Relaxed structures: Fm-3m HoTe(100) on Fm-3m TaN(100)

1 cell of HoTe(100) on 2 of TaN(100), with [01-1] along [001]; the film is strained by +1.9% and +1.9% in the plane and −0.3% along its normal. The learned potential PET-MAD placed the film on the substrate, for up to three pairs of terminations. DFT then relaxed up to 6 Å on each side of the interface, with the rest of the substrate held and the rest of the film rigid, and the same atoms of each slab alone.

The interface (4 Ho, 12 N, 12 Ta and 4 Te atoms), relaxed in r2SCAN+rVV10:
32
Lattice="3.1032 3.1032 0 -3.1032 3.1032 0 0 0 38.4" pbc="T T F"
N -0.277 3.003 7.109
N 2.826 3.003 7.109
Ta 1.272 1.448 7.47
Ta 1.272 4.551 7.47
Ta -0.238 3.025 9.395
Ta 2.865 3.025 9.395
N 1.314 1.476 9.646
N 1.314 4.58 9.646
N -0.301 3.011 11.65
N 2.802 3.011 11.65
Ta 1.259 1.462 11.861
Ta 1.259 4.565 11.861
Ta -0.004 0.006 13.821
Ta 0.014 3.089 13.821
N 1.542 4.654 14.085
N -1.559 4.633 14.157
N -0.067 3.025 16.114
N 3.02 3.107 16.115
Ta 1.434 4.623 16.267
Ta 1.508 1.51 16.373
Ta -0.052 3.111 18.262
Ta -0.027 6.177 18.259
N 1.522 4.638 18.465
N 1.503 1.537 18.771
Ho 1.42 1.605 21.046
Te 1.413 4.715 21.524
Te 1.392 1.628 24.51
Ho 1.388 4.734 24.5
Te 1.411 4.724 27.43
Ho 1.411 1.619 27.819
Ho 1.398 4.728 30.35
Te 1.398 1.624 30.926

The strained slab of Fm-3m HoTe(100) alone (4 Ho and 4 Te atoms), relaxed in r2SCAN+rVV10:
8
Lattice="3.1032 3.1032 0 -3.1032 3.1032 0 0 0 23.04" pbc="T T F"
Te 1.363 4.579 6.62
Ho 1.362 1.476 7.305
Ho 1.364 4.58 9.698
Te 1.364 1.477 10.256
Te 1.361 4.589 12.946
Ho 1.36 1.484 13.334
Ho 1.348 4.593 15.865
Te 1.347 1.489 16.442
